Relaxed crystal structures

YZr4O9 (P1), relaxed in r2SCAN:
{"group": "P1", "cell": {"a": 5.193, "b": 6.144, "c": 6.252, "alpha": 80.55, "beta": 69.04, "gamma": 67.4}, "sites": [["Y", "1a", 0, 0, 0], ["Zr", "1a", 0.2536, 0.4237, 0.2126], ["Zr", "1a", 0.3607, 0.8475, 0.4292], ["Zr", "1a", 0.6423, 0.2449, 0.5503], ["Zr", "1a", 0.7587, 0.6566, 0.7957], ["O", "1a", 0.0544, 0.1662, 0.2788], ["O", "1a", 0.2235, 0.4902, 0.548], ["O", "1a", 0.3895, 0.7348, 0.1248], ["O", "1a", 0.4248, 0.9717, 0.7242], ["O", "1a", 0.5731, 0.0855, 0.2925], ["O", "1a", 0.6477, 0.3435, 0.8847], ["O", "1a", 0.7289, 0.5792, 0.4826], ["O", "1a", 0.9488, 0.935, 0.6652], ["O", "1a", 0.9968, 0.6279, 0.0086]]}

MnZr4(PO4)6 (R-3), relaxed in r2SCAN:
{"group": "R-3", "cell": {"a": 8.902, "c": 21.749}, "sites": [["Mn", "3a", 0, 0, 0], ["Zr", "6c", 0, 0, 0.1471], ["Zr", "6c", 0, 0, 0.3671], ["P", "18f", 0.0137, 0.2957, 0.7455], ["O", "18f", 0.0156, 0.198, 0.6888], ["O", "18f", 0.0192, 0.2055, 0.4163], ["O", "18f", 0.0188, 0.2002, 0.8038], ["O", "18f", 0.0307, 0.844, 0.9233]]}

MgMnZr2O6 (R3), relaxed in r2SCAN:
{"group": "R3", "cell": {"a": 5.343, "c": 14.364}, "sites": [["Mn", "3a", 0, 0, 0], ["Mg", "3a", 0, 0, 0.5096], ["Zr", "3a", 0, 0, 0.2169], ["Zr", "3a", 0, 0, 0.7208], ["O", "9b", 0.046, 0.3621, 0.2815], ["O", "9b", 0.6444, 0.9716, 0.784]]}

Gd2Zr2O7 (Fd-3m), relaxed in r2SCANh:
{"group": "Fd-3m", "origin": 2, "cell": {"a": 10.557}, "sites": [["Gd", "16c", 0, 0, 0], ["Zr", "16d", 0.5, 0.5, 0.5], ["O", "8a", 0.125, 0.125, 0.125], ["O", "48f", 0.4124, 0.125, 0.125]]}
